Relaxed structures: P-3m1 TiTe2(0001) on P42/m La2Pd2O5(100)

6 cells of TiTe2(0001) on 2 of La2Pd2O5(100), with [1-100] along [010]; the film is strained by +1.9% and −1.1% in the plane and −0.1% along its normal. The learned potential PET-MAD placed the film on the substrate, for up to three pairs of terminations. DFT then relaxed up to 6 Å on each side of the interface, with the rest of the substrate held and the rest of the film rigid, and the same atoms of each slab alone.

The interface (32 La, 80 O, 32 Pd, 24 Te and 12 Ti atoms), relaxed in r2SCAN+rVV10:
180
Lattice="0 6.6778 0 -11.2216 0 0 0 0 51.84" pbc="T T F"
O -7.139 0.408 6.712
O -1.528 0.408 6.712
La -5.772 1.923 7.417
La -0.161 1.923 7.417
O -9.805 3.99 7.936
O -4.194 3.99 7.936
O -6.981 3.913 7.986
O -1.371 3.913 7.986
La -8.243 5.958 8.243
La -2.632 5.958 8.243
Pd -8.46 2.702 8.703
Pd -2.849 2.702 8.703
O -9.842 1.311 9.232
O -4.231 1.311 9.232
Pd -11.174 4.626 9.27
Pd -5.563 4.626 9.27
O -7.08 1.349 9.359
O -1.47 1.349 9.359
O -9.751 5.348 10.54
O -7.036 5.35 10.503
O -4.14 5.348 10.54
O -1.426 5.35 10.503
Pd -5.613 2.057 10.581
Pd -0.002 2.057 10.581
Pd -8.397 3.996 11.194
Pd -2.786 3.996 11.194
La -8.425 0.708 11.488
La -2.814 0.708 11.488
O -9.839 2.719 11.913
O -6.96 2.724 11.932
O -4.229 2.719 11.913
O -1.349 2.724 11.932
La -5.611 4.918 12.536
La 0 4.918 12.536
O -9.819 0 13.249
O -7.013 0 13.249
O -4.208 0 13.249
O -1.403 0 13.249
La -5.611 1.76 13.962
La 0 1.76 13.962
O -9.862 3.973 14.587
O -6.971 3.973 14.587
O -4.251 3.973 14.587
O -1.36 3.973 14.587
La -8.416 5.965 15.008
La -2.805 5.965 15.008
Pd -8.416 2.705 15.313
Pd -2.805 2.705 15.313
O -9.776 1.339 15.953
O -7.056 1.339 15.953
O -4.165 1.339 15.953
O -1.445 1.339 15.953
Pd -5.611 4.614 15.954
Pd 0 4.614 15.954
Pd -5.611 2.064 17.221
Pd 0 2.064 17.221
O -9.776 5.339 17.222
O -7.056 5.339 17.222
O -4.165 5.339 17.222
O -1.445 5.339 17.222
Pd -8.416 3.973 17.862
Pd -2.805 3.973 17.862
La -8.416 0.713 18.167
La -2.805 0.713 18.167
O -9.862 2.705 18.588
O -6.971 2.705 18.588
O -4.251 2.705 18.588
O -1.36 2.705 18.588
La -5.611 4.918 19.213
La 0 4.918 19.213
O -9.819 0 19.926
O -7.013 0 19.926
O -4.208 0 19.926
O -1.403 0 19.926
La -5.611 1.76 20.64
La 0 1.76 20.64
O -9.862 3.973 21.265
O -6.971 3.973 21.265
O -4.251 3.973 21.265
O -1.36 3.973 21.265
La -8.416 5.965 21.686
La -2.805 5.965 21.686
Pd -8.416 2.705 21.991
Pd -2.805 2.705 21.991
O -9.776 1.339 22.631
O -7.056 1.339 22.631
O -4.165 1.339 22.631
O -1.445 1.339 22.631
Pd -5.611 4.614 22.631
Pd 0 4.614 22.631
Pd -5.611 2.064 23.899
Pd 0 2.064 23.899
O -9.776 5.339 23.899
O -7.056 5.339 23.899
O -4.165 5.339 23.899
O -1.445 5.339 23.899
Pd -8.416 3.973 24.54
Pd -2.805 3.973 24.54
La -8.416 0.713 24.845
La -2.805 0.713 24.845
O -9.862 2.705 25.266
O -6.971 2.705 25.266
O -4.251 2.705 25.266
O -1.36 2.705 25.266
La -5.611 4.918 25.891
La 0 4.918 25.891
O -9.819 0 26.604
O -7.013 0 26.604
O -4.208 0 26.604
O -1.403 0 26.604
La -5.611 1.76 27.317
La 0 1.76 27.317
O -9.876 3.963 27.919
O -1.392 3.955 27.94
O -6.96 3.985 27.971
O -4.268 3.97 27.967
La -8.411 5.985 28.373
La -2.8 5.963 28.369
Pd -8.417 2.699 28.652
Pd -2.831 2.68 28.677
O -9.767 1.324 29.29
O -7.072 1.328 29.288
O -1.504 1.287 29.31
Pd -0.009 4.621 29.272
Pd -5.601 4.651 29.339
O -4.159 1.301 29.363
Pd -0.035 2.047 30.488
O -9.741 5.329 30.456
Pd -5.65 2.033 30.558
O -4.172 5.389 30.632
O -1.417 5.377 30.633
O -6.974 5.396 30.692
Pd -8.379 3.999 31.115
Pd -2.793 3.995 31.17
La -8.624 0.723 31.622
La -2.879 0.755 31.591
O -9.842 2.766 31.735
O -1.43 2.647 31.807
O -7.023 2.704 31.875
O -4.236 2.709 31.865
La -5.56 4.581 32.496
La -11.111 4.663 32.458
O -10.184 6.603 32.844
O -4.012 6.254 33.459
Te -7.949 6.093 35.087
Te -6.079 2.723 35.212
Te -9.844 2.757 35.163
Te -2.33 2.855 35.188
Te -0.547 6.195 35.294
Te -4.153 6.22 35.465
Ti -7.99 1.624 36.873
Ti -0.45 1.71 36.949
Ti -6.213 4.923 36.87
Ti -9.84 4.972 36.859
Ti -4.151 1.864 36.964
Ti -2.241 4.944 37.015
Te -6.072 0.517 38.475
Te -9.812 0.518 38.57
Te -2.346 0.563 38.592
Te -7.988 3.838 38.572
Te -4.249 3.959 38.624
Te -0.402 3.877 38.666
Te -9.813 2.734 41.813
Te -6.072 2.734 41.813
Te -2.332 2.734 41.813
Te -7.943 6.072 41.813
Te -4.202 6.072 41.813
Te -0.462 6.072 41.813
Ti -7.945 1.62 43.513
Ti -4.205 1.62 43.513
Ti -0.464 1.62 43.513
Ti -9.816 4.958 43.513
Ti -6.075 4.958 43.513
Ti -2.335 4.958 43.513
Te -9.812 0.48 45.218
Te -6.072 0.48 45.218
Te -2.331 0.48 45.218
Te -7.942 3.819 45.218
Te -4.201 3.819 45.218
Te -0.461 3.819 45.218

The strained slab of P-3m1 TiTe2(0001) alone (24 Te and 12 Ti atoms), relaxed in r2SCAN+rVV10:
36
Lattice="0 6.6778 0 -11.2216 0 0 0 0 23.04" pbc="T T F"
Te -9.818 2.784 6.513
Te -6.077 2.783 6.514
Te -2.337 2.783 6.514
Te -7.947 6.123 6.514
Te -4.206 6.122 6.513
Te -0.466 6.123 6.513
Ti -7.946 1.66 8.216
Ti -4.205 1.661 8.216
Ti -0.464 1.661 8.216
Ti -9.819 4.999 8.216
Ti -6.078 4.999 8.216
Ti -2.338 5 8.216
Te -9.818 0.53 9.899
Te -6.077 0.53 9.899
Te -2.337 0.53 9.899
Te -7.947 3.869 9.899
Te -4.206 3.869 9.899
Te -0.466 3.869 9.899
Te -9.815 2.729 13.097
Te -6.074 2.729 13.097
Te -2.333 2.729 13.097
Te -7.944 6.068 13.097
Te -4.204 6.068 13.097
Te -0.463 6.068 13.097
Ti -7.947 1.615 14.797
Ti -4.206 1.615 14.797
Ti -0.466 1.615 14.797
Ti -9.817 4.954 14.797
Ti -6.077 4.954 14.797
Ti -2.336 4.954 14.797
Te -9.814 0.476 16.502
Te -6.073 0.476 16.502
Te -2.333 0.476 16.502
Te -7.944 3.815 16.502
Te -4.203 3.815 16.502
Te -0.463 3.815 16.502
